Relaxed crystal structures

Si3N4 (I-43d), relaxed in r2SCAN:
{"group": "I-43d", "cell": {"a": 6.443}, "sites": [["Si", "12b", 0.875, 0, 0.25], ["N", "16c", 0.2813, 0.2813, 0.2813]]}

MgSiN2 (Pmc21), relaxed in r2SCAN:
{"group": "Pmc2_1", "cell": {"a": 3.005, "b": 5.637, "c": 4.992}, "sites": [["Si", "2a", 0, 0.3475, 0], ["Mg", "2b", 0.5, 0.8293, -0.0124], ["N", "2a", 0, 0.3778, 0.346], ["N", "2b", 0.5, 0.8073, 0.4114]]}

Mg4SiN4 (Cmcm), relaxed in r2SCAN:
{"group": "Cmcm", "cell": {"a": 8.077, "b": 7.837, "c": 6.398}, "sites": [["Si", "4c", 0, 0.3371, 0.25], ["Mg", "8e", 0.164, 0, 0], ["Mg", "8g", 0.3437, 0.2182, 0.25], ["N", "8f", 0, 0.2083, 0.0155], ["N", "8g", 0.1894, 0.451, 0.25]]}

Mg4SiN4 (P21/m), relaxed in r2SCAN:
{"group": "P2_1/m", "cell": {"a": 5.902, "b": 6.236, "c": 5.515, "beta": 91.28}, "sites": [["Si", "2e", 0.6689, 0.25, 0.328], ["Mg", "4f", 0.1929, -0.0044, 0.1416], ["Mg", "2e", 0.0415, 0.25, 0.5286], ["Mg", "2e", 0.3965, 0.25, 0.8068], ["N", "4f", 0.8414, 0.02, 0.2447], ["N", "2e", 0.6978, 0.25, 0.6467], ["N", "2e", 0.403, 0.25, 0.1922]]}

Mg3N2 (R-3c), relaxed in r2SCAN:
{"group": "R-3c", "cell": {"a": 5.386, "c": 14.276}, "sites": [["Mg", "18e", 0.2988, 0, 0.25], ["N", "12c", 0, 0, 0.3551]]}

Mg3N2 (Pbcn), relaxed in r2SCAN:
{"group": "Pbcn", "cell": {"a": 7.801, "b": 5.411, "c": 5.505}, "sites": [["N", "8d", 0.1124, 0.7526, 0.0292], ["Mg", "8d", 0.8486, 0.6071, 0.1053], ["Mg", "4c", 0, 0.0436, 0.25]]}

Mg3N2 (P-3m1), relaxed in r2SCAN:
{"group": "P-3m1", "cell": {"a": 3.416, "c": 5.66}, "sites": [["Mg", "1a", 0, 0, 0], ["Mg", "2d", "1/3", "2/3", 0.6575], ["N", "2d", "1/3", "2/3", 0.2447]]}

Mg3N2 (P63/mmc), relaxed in r2SCAN:
{"group": "P6_3/mmc", "cell": {"a": 3.458, "c": 12.08}, "sites": [["Mg", "2b", 0, 0, 0.25], ["Mg", "4f", "1/3", "2/3", 0.0793], ["N", "2a", 0, 0, 0], ["N", "2c", "1/3", "2/3", 0.25]]}

Mg3N2 (R3m), relaxed in r2SCAN:
{"group": "R3m", "cell": {"a": 3.449, "c": 18.293}, "sites": [["Mg", "3a", 0, 0, 0.1556], ["Mg", "3a", 0, 0, 0.3816], ["Mg", "3a", 0, 0, 0.6091], ["N", "3a", 0, 0, 0.0005], ["N", "3a", 0, 0, 0.4961]]}

Mg3N2 (C2/m), relaxed in r2SCANh:
{"group": "C2/m", "cell": {"a": 13.193, "b": 3.277, "c": 8.056, "beta": 100.72}, "sites": [["N", "4i", 0.6358, 0, 0.4874], ["N", "4i", 0.6897, 0, 0.1372], ["N", "4i", 0.9676, 0, 0.1822], ["Mg", "4i", 0.1231, 0, 0.2812], ["Mg", "4i", 0.8276, 0, 0.0305], ["Mg", "4i", 0.7903, 0, 0.3782], ["Mg", "4i", 0.4651, 0, 0.3355], ["Mg", "2b", 0, 0.5, 0]]}
